Relaxed point defects in Ca2PbO4 (Pbam)

Each is one defect in a periodic cell, named by the atoms that it adds and removes. Nearby atoms may have rearranged, and its site needn't be the most stable one. Unless it was free, the lattice is the bulk crystal's, which may come from another functional.

One interstitial Pb atom (Ca24O48Pb13, charge +3, atomic moments summing to 0.9 μB), loosely relaxed in r2SCAN:
85
Lattice="5.8328 -9.7811 0 5.8328 9.7811 0 5.8328 0 10.1607" pbc="T T T"
O 1.377 0.37 0.002
O 4.389 4.431 0.022
O 7.389 5.422 0.018
O 7.92 -6.909 1.669
Pb 8.638 -4.921 1.692
O 3.774 -2.968 1.68
O 9.64 -3.032 1.67
O 6.67 -2.035 1.665
Pb 5.778 -0.119 1.695
Pb 11.658 -0.061 1.678
O 5.01 1.893 1.658
O 10.825 1.9 1.676
O 7.899 2.925 1.671
Pb 8.918 4.814 1.677
Ca 5.871 5.164 1.67
O 6.572 7.683 1.682
O 10.226 -5.376 3.306
O 13.051 0.391 3.35
O 7.354 5.332 3.328
Ca 6.257 -6.723 3.365
O 7.356 -4.462 3.395
Ca 5.408 -3.176 3.389
Ca 8.266 -1.814 3.378
O 4.406 -0.521 3.367
O 10.27 -0.548 3.401
O 7.185 0.447 3.351
Ca 3.308 1.701 3.368
Ca 9.193 1.691 3.386
O 10.168 4.361 3.388
Ca 8.319 7.921 3.365
Ca 6.293 2.841 3.486
Ca 11.119 -2.806 3.588
O 7.946 -6.911 5.039
O 6.636 -2.01 5.05
O 10.855 1.942 5.049
Pb 8.776 -4.96 5.063
O 9.511 -2.975 5.121
O 12.496 -1.957 5.134
Pb 5.796 -0.072 5.08
Pb 11.711 0.02 5.101
O 4.982 1.893 5.081
O 7.952 2.877 5.06
Pb 8.728 4.849 5.076
O 9.552 6.795 5.05
Ca 8.332 -1.782 6.745
O 10.251 -0.472 6.737
O 7.224 0.47 6.722
Ca 9.164 1.755 6.742
Ca 12.089 3.093 6.716
Ca 11.251 6.591 6.71
Ca 9.172 -8.059 6.755
O 10.129 -5.42 6.77
O 7.346 -4.508 6.758
Ca 11.253 -3.205 6.793
Ca 14.172 -1.797 6.754
O 4.429 -0.498 6.771
O 13.047 0.457 6.809
Ca 6.251 3.069 6.774
O 10.142 4.36 6.755
O 7.334 5.274 6.756
Pb 8.727 -4.894 8.437
O 6.669 -1.959 8.374
Pb 11.61 -0.131 8.411
Pb 5.868 0.012 8.406
O 10.828 1.881 8.445
Pb 8.759 4.829 8.422
O 9.513 6.807 8.393
O 10.847 -7.844 8.464
O 9.57 -2.953 8.452
O 12.487 -2.039 8.465
O 7.946 2.873 8.48
O 13.782 2.88 8.464
Ca 11.131 6.978 9.919
Pb 12.115 2.803 10.037
Ca 12.087 -6.709 10.137
O 10.157 -5.417 10.106
O 13.204 -4.454 10.124
Ca 11.241 -3.176 10.132
Ca 8.317 -1.862 10.15
Ca 14.112 -1.85 10.138
O 16.092 -0.551 10.118
O 10.258 -0.532 10.14
O 12.977 0.515 10.132
Ca 15.059 1.69 10.137
Ca 9.102 1.668 10.151

O in place of one Ca atom (Ca23O49Pb12, charge +2), loosely relaxed in r2SCAN:
84
Lattice="5.8328 -9.7811 0 5.8328 9.7811 0 5.8328 0 10.1607" pbc="T T T"
O 7.515 -4.163 0.001
O 4.445 -0.526 0.008
O 7.212 0.482 0.014
Ca 3.157 1.854 0
Ca 6.221 3.048 -0.001
O 4.351 4.429 0.005
O 7.461 5.322 0.012
Ca 5.431 6.6 0.002
Ca 9.147 1.723 0.088
O 3.779 -3.035 1.649
Pb 8.737 -4.878 1.668
O 9.584 -2.915 1.701
O 6.639 -1.948 1.708
Pb 5.803 -0.007 1.702
Pb 11.687 -0.025 1.693
O 5.002 1.943 1.702
O 7.933 2.935 1.705
O 6.655 7.784 1.688
O 8.01 -6.83 1.777
O 10.741 1.831 1.793
Pb 8.644 4.901 1.828
Ca 6.234 -6.662 3.247
O 10.16 -5.325 3.372
O 7.341 -4.377 3.364
Ca 5.403 -3.097 3.406
Ca 11.214 -3.084 3.405
Ca 8.305 -1.78 3.397
O 4.425 -0.491 3.42
O 10.283 -0.532 3.407
O 13.071 0.443 3.369
O 7.206 0.474 3.411
Ca 3.332 1.755 3.395
Ca 9.141 1.756 3.446
Ca 6.225 3.108 3.416
O 10.114 4.419 3.395
O 7.313 5.378 3.444
Ca 8.316 8.003 3.398
O 7.902 -6.855 5.039
Pb 8.736 -4.904 5.012
O 9.538 -2.938 5.098
O 6.624 -1.921 5.126
O 12.496 -1.94 5.097
Pb 5.82 0.029 5.106
Pb 11.669 0.007 5.082
O 5.019 1.982 5.117
O 10.838 1.95 5.063
O 7.917 2.945 5.1
Pb 8.751 4.902 5.128
O 9.558 6.874 5.094
Ca 9.127 -7.925 6.743
O 10.096 -5.402 6.736
O 7.306 -4.459 6.696
Ca 12.052 3.088 6.731
Ca 11.246 -3.102 6.761
Ca 8.329 -1.788 6.773
Ca 14.176 -1.72 6.799
O 10.259 -0.49 6.778
O 13.043 0.512 6.775
Ca 9.177 1.757 6.776
Ca 6.299 3.195 6.821
O 10.156 4.435 6.767
O 7.344 5.391 6.783
Ca 11.241 6.619 6.772
O 4.421 -0.28 6.919
O 7.189 0.499 6.861
Pb 8.641 -4.879 8.334
O 8.02 2.957 8.371
O 9.601 6.868 8.445
O 9.603 -3.027 8.491
O 6.692 -2.089 8.456
O 12.483 -1.941 8.453
Pb 5.9 -0.115 8.51
Pb 11.639 0 8.48
O 10.819 1.947 8.474
O 13.764 2.931 8.483
Pb 8.75 4.912 8.493
O 10.833 -7.568 8.618
O 11.348 -6.651 9.627
O 10.439 -5.62 9.873
O 16.113 -0.424 10.099
O 7.253 0.311 10.136
Ca 11.318 -3.12 10.15
Ca 8.356 -1.847 10.159
Ca 14.174 -1.794 10.155

O in place of one Ca atom (Ca23O49Pb12, charge -2), loosely relaxed in r2SCAN:
84
Lattice="5.8328 -9.7811 0 5.8328 9.7811 0 5.8328 0 10.1607" pbc="T T T"
O 7.524 -4.16 0.005
Ca 5.446 -3.183 0.036
Ca 2.534 -1.821 0.028
Ca 8.341 -1.775 0.013
O 4.439 -0.46 0.011
O 7.249 0.509 0.017
Ca 9.385 1.963 0.043
Ca 6.282 3.053 0.01
O 4.336 4.399 0.016
O 7.298 5.322 0.011
Ca 5.409 6.606 0.028
O 4.199 -5.168 0.149
Pb 8.731 -4.882 1.684
O 9.584 -2.915 1.722
O 6.638 -1.946 1.709
Pb 5.83 0.017 1.693
Pb 11.68 -0.001 1.7
O 5.018 1.97 1.713
O 7.924 2.94 1.749
Pb 8.682 4.945 1.748
O 6.641 7.801 1.712
O 8.021 -6.847 1.792
O 3.705 -2.857 1.767
O 10.772 1.851 1.866
Ca 6.228 -6.634 3.245
O 10.158 -5.311 3.404
O 7.341 -4.37 3.387
Ca 5.383 -3.085 3.405
Ca 11.219 -3.079 3.412
Ca 8.308 -1.795 3.396
O 4.443 -0.462 3.415
O 10.281 -0.548 3.429
O 7.235 0.44 3.421
O 13.094 0.436 3.402
Ca 3.346 1.776 3.381
Ca 9.136 1.752 3.427
Ca 6.236 3.142 3.43
O 10.129 4.47 3.424
O 7.317 5.374 3.442
Ca 8.318 8.031 3.42
O 7.889 -6.843 5.038
Pb 8.734 -4.883 5.069
O 9.547 -2.907 5.09
O 6.639 -1.972 5.095
O 12.482 -1.965 5.105
Pb 5.838 0.006 5.109
Pb 11.656 -0.002 5.082
O 5.014 1.965 5.086
O 10.849 1.965 5.081
O 7.916 2.935 5.116
Pb 8.753 4.89 5.118
O 9.549 6.87 5.097
Ca 9.072 -8.039 6.667
O 10.139 -5.302 6.721
O 7.37 -4.429 6.784
Ca 11.238 -3.088 6.784
Ca 8.339 -1.822 6.781
Ca 14.158 -1.803 6.802
O 4.455 -0.514 6.782
O 10.275 -0.493 6.788
O 7.273 0.376 6.803
O 13.059 0.431 6.758
Ca 9.184 1.734 6.764
Ca 12.074 3.149 6.76
O 10.189 4.478 6.767
O 7.363 5.417 6.797
Ca 11.248 6.641 6.771
Ca 6.25 3.192 6.926
O 10.743 -8.062 8.147
O 8.091 2.926 8.335
O 13.789 2.921 8.438
Pb 8.805 -4.918 8.504
O 9.589 -2.929 8.47
O 6.684 -2.094 8.479
O 12.482 -1.95 8.486
Pb 5.902 -0.143 8.5
Pb 11.669 0.009 8.495
O 10.868 1.963 8.455
Pb 8.75 4.896 8.501
O 9.608 6.863 8.465
O 11.02 -6.865 8.979
O 16.133 -0.445 10.149
O 7.287 0.299 10.153
Ca 8.998 1.872 10.155

O in place of one Ca atom (Ca23O49Pb12, charge +1, atomic moments summing to 0.9 μB), loosely relaxed in r2SCAN:
84
Lattice="5.8328 -9.7811 0 5.8328 9.7811 0 5.8328 0 10.1607" pbc="T T T"
Ca 2.523 -1.838 0.011
O 4.437 -0.528 0.005
O 7.217 0.47 0.02
O 7.454 5.317 0.012
Ca 5.414 6.597 0.014
Ca 9.131 1.706 0.101
O 3.775 -3.029 1.648
Pb 8.728 -4.881 1.667
O 9.579 -2.915 1.703
O 6.634 -1.944 1.716
Pb 5.795 -0.002 1.695
Pb 11.673 -0.003 1.703
O 5.001 1.949 1.7
O 7.926 2.936 1.703
O 6.649 7.795 1.682
O 8.013 -6.841 1.777
O 10.722 1.854 1.773
Pb 8.628 4.907 1.839
Ca 6.232 -6.664 3.233
O 10.177 -5.32 3.384
O 7.332 -4.38 3.38
Ca 5.407 -3.099 3.409
Ca 11.203 -3.07 3.404
Ca 8.305 -1.791 3.392
O 4.416 -0.486 3.426
O 10.271 -0.538 3.412
O 13.074 0.439 3.371
O 7.206 0.468 3.415
Ca 9.145 1.731 3.446
Ca 3.326 1.758 3.383
Ca 6.219 3.109 3.412
O 10.111 4.437 3.391
O 7.304 5.385 3.449
Ca 8.304 8.014 3.408
O 7.909 -6.867 5.045
Pb 8.745 -4.916 4.999
O 9.537 -2.943 5.114
O 6.622 -1.925 5.134
O 12.492 -1.949 5.101
Pb 5.819 0.028 5.095
Pb 11.661 0.002 5.079
O 5.016 1.982 5.123
O 10.838 1.957 5.059
O 7.918 2.94 5.083
Pb 8.756 4.899 5.144
O 9.557 6.88 5.092
Ca 9.119 -7.934 6.734
O 7.296 -4.468 6.695
Ca 12.05 3.08 6.721
O 10.099 -5.414 6.767
Ca 11.254 -3.105 6.764
Ca 8.338 -1.783 6.767
Ca 14.169 -1.724 6.799
O 10.249 -0.484 6.78
O 13.052 0.508 6.769
Ca 9.178 1.76 6.773
Ca 6.317 3.194 6.788
O 10.163 4.433 6.766
O 7.334 5.382 6.774
Ca 11.235 6.607 6.766
O 4.418 -0.273 6.919
O 7.195 0.481 6.85
Pb 8.621 -4.875 8.329
O 8.007 2.948 8.351
O 9.601 6.872 8.44
O 9.606 -3.034 8.507
O 6.697 -2.109 8.457
O 12.484 -1.936 8.452
Pb 5.907 -0.135 8.504
Pb 11.638 0.006 8.476
O 10.827 1.955 8.469
O 13.779 2.923 8.493
Pb 8.737 4.908 8.493
O 10.885 -7.519 8.667
O 11.413 -6.603 9.602
O 10.527 -5.643 9.907
O 16.105 -0.418 10.085
O 7.255 0.306 10.125
O 13.328 -4.174 10.152
Ca 11.334 -3.088 10.157
Ca 14.175 -1.795 10.158
Ca 8.984 1.863 10.154
Ca 12.041 3.047 10.158
O 10.184 4.43 10.153

O in place of one Ca atom (Ca23O49Pb12, charge -1, atomic moments summing to 0.9 μB), loosely relaxed in r2SCAN:
84
Lattice="5.8328 -9.7811 0 5.8328 9.7811 0 5.8328 0 10.1607" pbc="T T T"
O 4.177 -5.344 0.036
O 7.514 -4.189 0
Ca 5.444 -3.233 0.013
Ca 2.528 -1.816 0.016
Ca 8.327 -1.774 0.007
O 4.418 -0.443 0.013
O 7.246 0.51 0.024
Ca 6.259 3.042 0.007
O 4.333 4.4 0.003
O 7.309 5.32 0.021
Ca 5.405 6.6 0.019
Ca 9.314 1.929 0.079
Pb 8.734 -4.89 1.681
O 3.731 -2.926 1.707
O 9.577 -2.916 1.71
O 6.626 -1.958 1.698
Pb 5.819 0.003 1.69
Pb 11.674 0.003 1.702
O 5.011 1.958 1.717
O 7.918 2.919 1.747
Pb 8.696 4.902 1.732
O 6.636 7.812 1.694
O 8.02 -6.848 1.796
O 10.757 1.85 1.852
Ca 6.232 -6.646 3.251
O 10.17 -5.309 3.411
O 7.345 -4.369 3.394
Ca 5.388 -3.086 3.402
Ca 11.215 -3.078 3.408
Ca 8.304 -1.809 3.398
O 10.276 -0.554 3.427
O 4.431 -0.479 3.422
O 7.223 0.429 3.428
O 13.091 0.427 3.387
Ca 9.133 1.728 3.442
Ca 3.34 1.759 3.394
Ca 6.236 3.136 3.408
O 10.138 4.468 3.402
O 7.337 5.384 3.417
Ca 8.313 7.999 3.405
O 7.908 -6.857 5.05
Pb 8.744 -4.899 5.064
O 9.542 -2.923 5.106
O 6.627 -1.955 5.121
O 12.486 -1.964 5.104
Pb 5.825 0.012 5.104
Pb 11.663 -0.001 5.076
O 5.025 1.975 5.106
O 10.848 1.96 5.073
O 7.919 2.938 5.098
Pb 8.76 4.899 5.1
O 9.561 6.883 5.101
Ca 9.111 -7.983 6.719
Ca 12.07 3.114 6.75
O 10.125 -5.346 6.762
O 7.341 -4.45 6.764
Ca 11.235 -3.092 6.781
Ca 8.334 -1.802 6.785
Ca 14.161 -1.774 6.799
O 10.267 -0.486 6.782
O 7.223 0.423 6.843
O 13.06 0.459 6.763
Ca 9.185 1.739 6.764
Ca 6.289 3.228 6.819
O 10.172 4.454 6.754
O 7.358 5.411 6.775
Ca 11.244 6.616 6.778
O 4.432 -0.38 6.86
O 10.828 -7.808 8.337
O 8.06 2.927 8.33
Pb 8.712 -4.881 8.466
O 9.582 -2.939 8.479
O 6.68 -2.1 8.47
O 12.471 -1.953 8.482
Pb 5.886 -0.143 8.505
Pb 11.658 0.005 8.498
O 10.851 1.959 8.457
O 13.789 2.909 8.454
Pb 8.743 4.898 8.492
O 9.596 6.866 8.455
O 11.433 -6.813 9.139
O 16.11 -0.403 10.109
O 7.259 0.313 10.125
Ca 8.996 1.873 10.156

O in place of one Pb atom (Ca24O49Pb11, charge +2, atomic moments summing to 1.6 μB), loosely relaxed in r2SCAN:
84
Lattice="5.8328 -9.7811 0 5.8328 9.7811 0 5.8328 0 10.1607" pbc="T T T"
O 4.327 -5.447 0.037
Ca 5.388 -3.17 0.005
Ca 8.231 -1.876 0.013
O 4.423 -0.423 0.018
O 7.257 0.415 0.006
Ca 3.456 1.871 0.037
Ca 6.277 3.153 0.013
O 4.299 4.413 0.001
O 7.345 5.376 0.011
O 7.908 -6.865 1.699
Pb 8.743 -4.895 1.706
O 3.703 -2.924 1.688
O 9.571 -2.922 1.701
O 6.603 -2.006 1.692
Pb 5.863 -0.002 1.69
O 5.075 1.981 1.714
O 7.966 2.908 1.685
Pb 8.743 4.894 1.694
O 6.741 7.685 1.673
O 10.802 1.617 1.759
O 11.058 0.246 1.925
O 10.318 -0.261 2.965
Ca 6.323 -6.733 3.441
O 10.135 -5.364 3.395
O 7.351 -4.412 3.389
Ca 5.368 -3.156 3.378
Ca 11.26 -3.163 3.388
Ca 8.241 -1.872 3.355
O 4.475 -0.45 3.361
O 7.308 0.405 3.385
Ca 3.375 1.797 3.404
Ca 6.241 3.146 3.392
O 10.146 4.325 3.366
O 7.343 5.333 3.379
Ca 8.331 8.11 3.393
Ca 9.089 1.881 3.468
O 13.18 0.507 3.585
O 9.572 -2.882 5.031
Pb 5.858 -0.008 5.035
O 7.935 -6.827 5.113
Pb 8.747 -4.864 5.091
O 6.634 -1.986 5.072
O 12.459 -1.966 5.058
O 10.834 1.924 5.064
O 5.054 1.961 5.088
O 7.915 2.953 5.117
Pb 8.745 4.905 5.084
O 9.553 6.855 5.064
Pb 11.848 0.064 5.16
Ca 8.347 -1.78 6.742
O 4.441 -0.477 6.736
O 10.32 -0.465 6.729
O 7.265 0.449 6.742
Ca 9.188 -7.99 6.753
O 10.155 -5.334 6.772
O 7.364 -4.397 6.787
Ca 11.236 -3.095 6.768
Ca 14.161 -1.797 6.791
Ca 9.193 1.767 6.794
Ca 6.256 3.143 6.773
Ca 12.097 3.149 6.804
O 10.148 4.43 6.783
O 7.359 5.372 6.791
Ca 11.244 6.667 6.76
O 13.128 0.462 6.866
Pb 5.839 -0.006 8.354
O 10.853 -7.855 8.481
Pb 8.762 -4.886 8.475
O 9.564 -2.924 8.479
O 12.451 -1.985 8.472
O 6.658 -1.933 8.464
Pb 11.661 -0.014 8.496
O 10.884 1.969 8.47
O 7.935 2.896 8.478
O 13.775 2.939 8.475
Pb 8.753 4.891 8.46
O 9.565 6.873 8.474
O 16.033 -0.584 10.004
O 7.325 0.615 9.953
Ca 12.137 -6.719 10.14
Ca 8.359 -1.732 10.128
Ca 14.948 1.749 10.107
Ca 11.223 6.688 10.139
O 13.194 -4.44 10.153

O in place of one Pb atom (Ca24O49Pb11, charge -2), loosely relaxed in r2SCAN:
84
Lattice="5.8328 -9.7811 0 5.8328 9.7811 0 5.8328 0 10.1607" pbc="T T T"
Ca 5.4 -3.157 0.002
O 4.443 -0.467 0.016
O 7.167 0.512 0.025
Ca 3.358 1.769 0.002
Ca 6.277 3.081 0.002
O 4.323 4.41 0.022
Ca 5.461 6.718 0.046
O 4.338 -5.442 0.05
Ca 2.398 -1.656 0.057
O 7.919 -6.868 1.714
Pb 8.736 -4.889 1.678
O 3.781 -2.952 1.686
O 9.543 -2.912 1.684
O 6.657 -1.978 1.681
Pb 5.84 -0.003 1.698
O 5.033 1.975 1.711
O 7.932 2.93 1.71
Pb 8.697 4.926 1.684
O 6.759 7.554 1.689
O 10.768 1.696 1.836
O 11.024 0.24 2.05
O 10.293 -0.225 3.246
Ca 11.32 -3.095 3.302
Ca 8.312 -1.779 3.341
Ca 8.268 8.107 3.319
Ca 6.295 -6.738 3.418
O 10.143 -5.34 3.374
O 7.338 -4.427 3.374
Ca 5.387 -3.118 3.381
O 4.505 -0.497 3.357
O 7.278 0.448 3.391
Ca 3.385 1.813 3.417
Ca 6.241 3.133 3.396
O 10.149 4.353 3.371
O 7.343 5.264 3.438
Ca 9.113 1.875 3.452
O 13.36 0.482 3.784
O 9.566 -2.859 5.029
O 7.95 -6.794 5.11
Pb 8.754 -4.835 5.071
O 6.676 -1.997 5.052
O 12.46 -1.982 5.077
Pb 5.861 -0.01 5.078
Pb 11.8 0.052 5.083
O 5.048 1.982 5.076
O 10.858 1.977 5.116
O 7.933 2.925 5.13
Pb 8.763 4.894 5.088
O 9.562 6.857 5.059
O 10.177 -5.288 6.741
Ca 11.247 -3.088 6.745
O 4.471 -0.484 6.682
O 10.298 -0.473 6.732
O 7.247 0.429 6.727
Ca 9.193 -8.061 6.764
O 7.378 -4.403 6.779
Ca 8.32 -1.775 6.799
Ca 14.189 -1.75 6.769
Ca 9.163 1.738 6.799
Ca 6.251 3.146 6.777
Ca 12.106 3.133 6.794
O 10.179 4.436 6.761
O 7.355 5.367 6.766
Ca 11.256 6.68 6.775
O 13.078 0.459 6.87
O 10.87 -7.747 8.41
O 6.644 -2.006 8.449
O 13.793 2.901 8.438
O 7.958 2.951 8.449
O 9.561 6.817 8.443
Pb 8.791 -4.92 8.477
O 9.574 -2.94 8.486
O 12.467 -1.983 8.461
Pb 5.824 -0.003 8.517
Pb 11.65 -0.016 8.481
O 10.848 1.964 8.461
Pb 8.762 4.887 8.469
O 15.77 -0.396 9.655
O 7.365 0.539 9.872
Ca 14.154 -1.789 10.113
Ca 15.009 1.69 10.131
O 13.175 5.252 10.104
Ca 12.136 -6.853 10.15
O 13.168 -4.475 10.158

O in place of one Pb atom (Ca24O49Pb11, charge -4), loosely relaxed in r2SCAN:
84
Lattice="5.8328 -9.7811 0 5.8328 9.7811 0 5.8328 0 10.1607" pbc="T T T"
O 7.36 -4.457 0.021
O 4.461 -0.529 0.027
Ca 6.274 3.092 0
O 4.334 4.401 0.022
Ca 6.215 -6.841 0.061
Ca 2.41 -1.741 0.058
Ca 5.462 6.716 0.06
O 10.765 1.475 1.371
O 7.948 -6.891 1.729
Pb 8.759 -4.922 1.697
O 3.781 -3.001 1.673
O 9.556 -2.953 1.692
O 6.667 -1.994 1.687
Pb 5.836 -0.032 1.688
O 5.022 1.941 1.691
O 7.923 2.87 1.659
Pb 8.854 4.787 1.697
O 6.729 7.586 1.693
O 10.681 2.833 1.958
Ca 11.305 -3.062 3.322
Ca 9.288 1.588 3.309
Ca 8.252 8.037 3.332
O 10.184 -5.374 3.375
O 7.392 -4.405 3.409
Ca 5.386 -3.049 3.404
Ca 8.341 -1.833 3.411
O 4.496 -0.547 3.362
O 7.208 0.47 3.356
Ca 3.365 1.747 3.401
Ca 6.322 3.065 3.38
O 7.38 5.237 3.396
Ca 6.325 -6.579 3.523
O 10.248 4.63 3.531
O 10.053 -0.503 3.773
O 13.354 0.4 3.784
Pb 11.699 -0.031 4.997
O 8.006 -6.841 5.131
Pb 8.808 -4.9 5.096
O 9.573 -2.962 5.113
O 12.48 -2.055 5.12
O 6.672 -1.999 5.092
Pb 5.859 -0.021 5.08
O 5.042 1.962 5.062
O 10.903 1.993 5.107
O 7.99 2.881 5.073
Pb 8.756 4.889 5.087
O 9.535 6.886 5.128
Ca 9.187 -8.079 6.75
O 4.47 -0.48 6.698
O 7.235 0.446 6.718
Ca 9.186 1.72 6.744
O 10.189 -5.355 6.778
O 7.344 -4.469 6.761
Ca 11.256 -3.137 6.766
Ca 8.338 -1.747 6.794
Ca 14.177 -1.737 6.771
O 10.288 -0.474 6.817
O 13.054 0.44 6.842
Ca 6.277 3.084 6.776
Ca 12.099 3.077 6.795
O 10.171 4.406 6.785
O 7.337 5.295 6.774
Ca 11.243 6.643 6.78
O 10.867 -7.8 8.387
O 9.549 -2.915 8.446
O 6.635 -2.052 8.43
O 13.77 2.89 8.42
O 9.548 6.784 8.441
Pb 8.745 -4.899 8.459
O 12.478 -2.018 8.461
Pb 5.838 -0.033 8.541
Pb 11.644 -0.042 8.46
O 10.846 1.954 8.475
O 7.953 2.921 8.46
Pb 8.754 4.855 8.474
O 15.806 -0.504 9.688
O 7.467 0.418 9.791
O 10.192 -5.315 10.04
Ca 14.961 1.604 10.025
Ca 11.224 -3.139 10.145
Ca 14.148 -1.855 10.132
Ca 9.176 1.744 10.144
O 13.2 5.247 10.137
O 12.993 0.446 10.157

O in place of one Pb atom (Ca24O49Pb11, charge +3, atomic moments summing to 2.4 μB), loosely relaxed in r2SCAN:
84
Lattice="5.8328 -9.7811 0 5.8328 9.7811 0 5.8328 0 10.1607" pbc="T T T"
O 4.338 -5.45 0.031
Ca 5.384 -3.184 0.005
Ca 8.223 -1.893 0.016
O 4.424 -0.417 0.043
O 7.267 0.396 0.023
Ca 3.465 1.882 0.029
Ca 6.287 3.162 0.007
O 7.349 5.378 0.009
O 7.913 -6.861 1.699
Pb 8.74 -4.892 1.684
O 3.694 -2.92 1.697
O 9.573 -2.928 1.71
O 6.594 -2.023 1.703
Pb 5.865 -0.008 1.7
O 5.113 1.996 1.698
O 7.983 2.905 1.681
Pb 8.753 4.888 1.686
O 6.751 7.75 1.691
O 10.814 1.594 1.757
O 11.055 0.228 1.898
O 10.381 -0.281 2.962
Ca 6.314 -6.703 3.429
O 10.121 -5.389 3.398
O 7.362 -4.439 3.405
Ca 5.381 -3.18 3.383
Ca 11.26 -3.165 3.373
Ca 8.233 -1.878 3.359
O 4.453 -0.41 3.36
O 7.32 0.389 3.388
Ca 3.477 1.889 3.368
Ca 6.274 3.164 3.387
O 10.153 4.324 3.367
O 7.346 5.35 3.372
Ca 8.381 8.084 3.411
Ca 9.081 1.877 3.464
O 13.182 0.736 3.711
O 9.585 -2.874 5.026
O 12.456 -1.902 5.017
Pb 5.852 -0.01 5.042
O 7.921 -6.902 5.082
Pb 8.755 -4.866 5.084
O 6.623 -1.994 5.062
O 10.812 1.899 5.066
O 5.074 1.969 5.08
O 7.921 2.952 5.114
Pb 8.747 4.901 5.075
O 9.549 6.855 5.064
Pb 11.748 0.043 5.263
Ca 9.189 -8.022 6.74
O 10.135 -5.349 6.746
O 7.365 -4.436 6.748
Ca 8.323 -1.788 6.742
O 4.427 -0.485 6.73
O 7.26 0.446 6.723
Ca 11.23 -3.108 6.773
Ca 14.157 -1.796 6.805
O 10.27 -0.48 6.792
Ca 9.166 1.762 6.817
Ca 6.248 3.133 6.766
Ca 12.084 3.137 6.807
O 10.142 4.431 6.78
O 7.36 5.381 6.782
Ca 11.243 6.663 6.757
O 13.1 0.451 6.878
Pb 5.844 -0.007 8.342
O 10.836 -7.863 8.467
Pb 8.761 -4.902 8.481
O 9.56 -2.948 8.467
O 12.436 -1.991 8.472
O 6.658 -1.939 8.466
Pb 11.657 -0.018 8.543
O 10.892 1.965 8.467
O 7.934 2.899 8.472
O 13.773 2.931 8.459
Pb 8.75 4.894 8.464
O 9.568 6.875 8.474
O 7.313 0.68 9.925
O 16.032 -0.609 9.999
Ca 12.143 -6.734 10.122
Ca 8.365 -1.732 10.114
Ca 14.947 1.742 10.091
Ca 11.232 6.694 10.142
O 13.191 -4.436 10.151
O 10.132 4.405 10.158

O in place of one Pb atom (Ca24O49Pb11, charge +1, atomic moments summing to 2.5 μB), loosely relaxed in r2SCAN:
84
Lattice="5.8328 -9.7811 0 5.8328 9.7811 0 5.8328 0 10.1607" pbc="T T T"
O 4.34 -5.43 0.043
Ca 5.414 -3.163 0.004
O 4.413 -0.417 0.014
O 7.218 0.447 0.013
Ca 3.458 1.877 0.039
Ca 6.295 3.143 0.015
O 4.306 4.403 0.002
O 7.346 5.378 0.014
O 7.916 -6.867 1.702
Pb 8.745 -4.891 1.696
O 3.714 -2.922 1.684
O 9.573 -2.921 1.696
O 6.629 -1.992 1.684
Pb 5.855 0 1.693
O 5.071 1.986 1.719
O 7.97 2.91 1.694
Pb 8.748 4.894 1.691
O 6.75 7.691 1.676
O 10.806 1.632 1.794
O 11.045 0.234 1.947
O 10.315 -0.253 3.046
Ca 8.27 -1.832 3.343
Ca 6.318 -6.742 3.434
O 10.14 -5.355 3.394
O 7.349 -4.422 3.382
Ca 11.26 -3.157 3.38
Ca 5.386 -3.142 3.374
O 4.492 -0.46 3.365
O 7.3 0.421 3.393
Ca 3.379 1.8 3.411
Ca 6.246 3.145 3.394
O 10.155 4.333 3.366
O 7.346 5.335 3.378
Ca 8.339 8.111 3.398
Ca 9.103 1.869 3.463
O 13.225 0.487 3.618
O 9.571 -2.874 5.029
O 7.938 -6.819 5.112
Pb 8.747 -4.856 5.087
O 6.648 -1.986 5.062
O 12.454 -1.977 5.058
Pb 5.866 -0.002 5.061
Pb 11.839 0.058 5.13
O 10.844 1.934 5.083
O 5.052 1.969 5.085
O 7.918 2.942 5.116
Pb 8.748 4.897 5.082
O 9.557 6.849 5.057
O 4.416 -0.487 6.687
O 10.31 -0.468 6.718
Ca 9.183 -8.001 6.754
O 10.158 -5.319 6.766
O 7.366 -4.401 6.788
Ca 11.236 -3.096 6.765
Ca 8.331 -1.777 6.754
Ca 14.157 -1.8 6.781
O 7.228 0.437 6.792
Ca 9.177 1.75 6.798
Ca 6.249 3.13 6.782
Ca 12.094 3.14 6.8
O 10.149 4.417 6.768
O 7.35 5.356 6.78
Ca 11.246 6.66 6.753
O 13.113 0.459 6.867
Pb 5.731 -0.048 8.413
O 9.561 6.834 8.444
O 10.849 -7.823 8.458
Pb 8.769 -4.896 8.479
O 9.571 -2.93 8.481
O 6.658 -1.954 8.461
O 12.455 -1.978 8.467
Pb 11.651 -0.011 8.49
O 10.878 1.972 8.467
O 7.942 2.89 8.481
O 13.782 2.931 8.477
Pb 8.753 4.875 8.457
O 15.982 -0.519 9.943
O 7.318 0.628 9.939
Ca 12.129 -6.747 10.139
Ca 14.121 -1.817 10.14
Ca 8.355 -1.736 10.119
Ca 14.985 1.683 10.125
Ca 11.211 6.726 10.134
O 13.193 -4.457 10.151
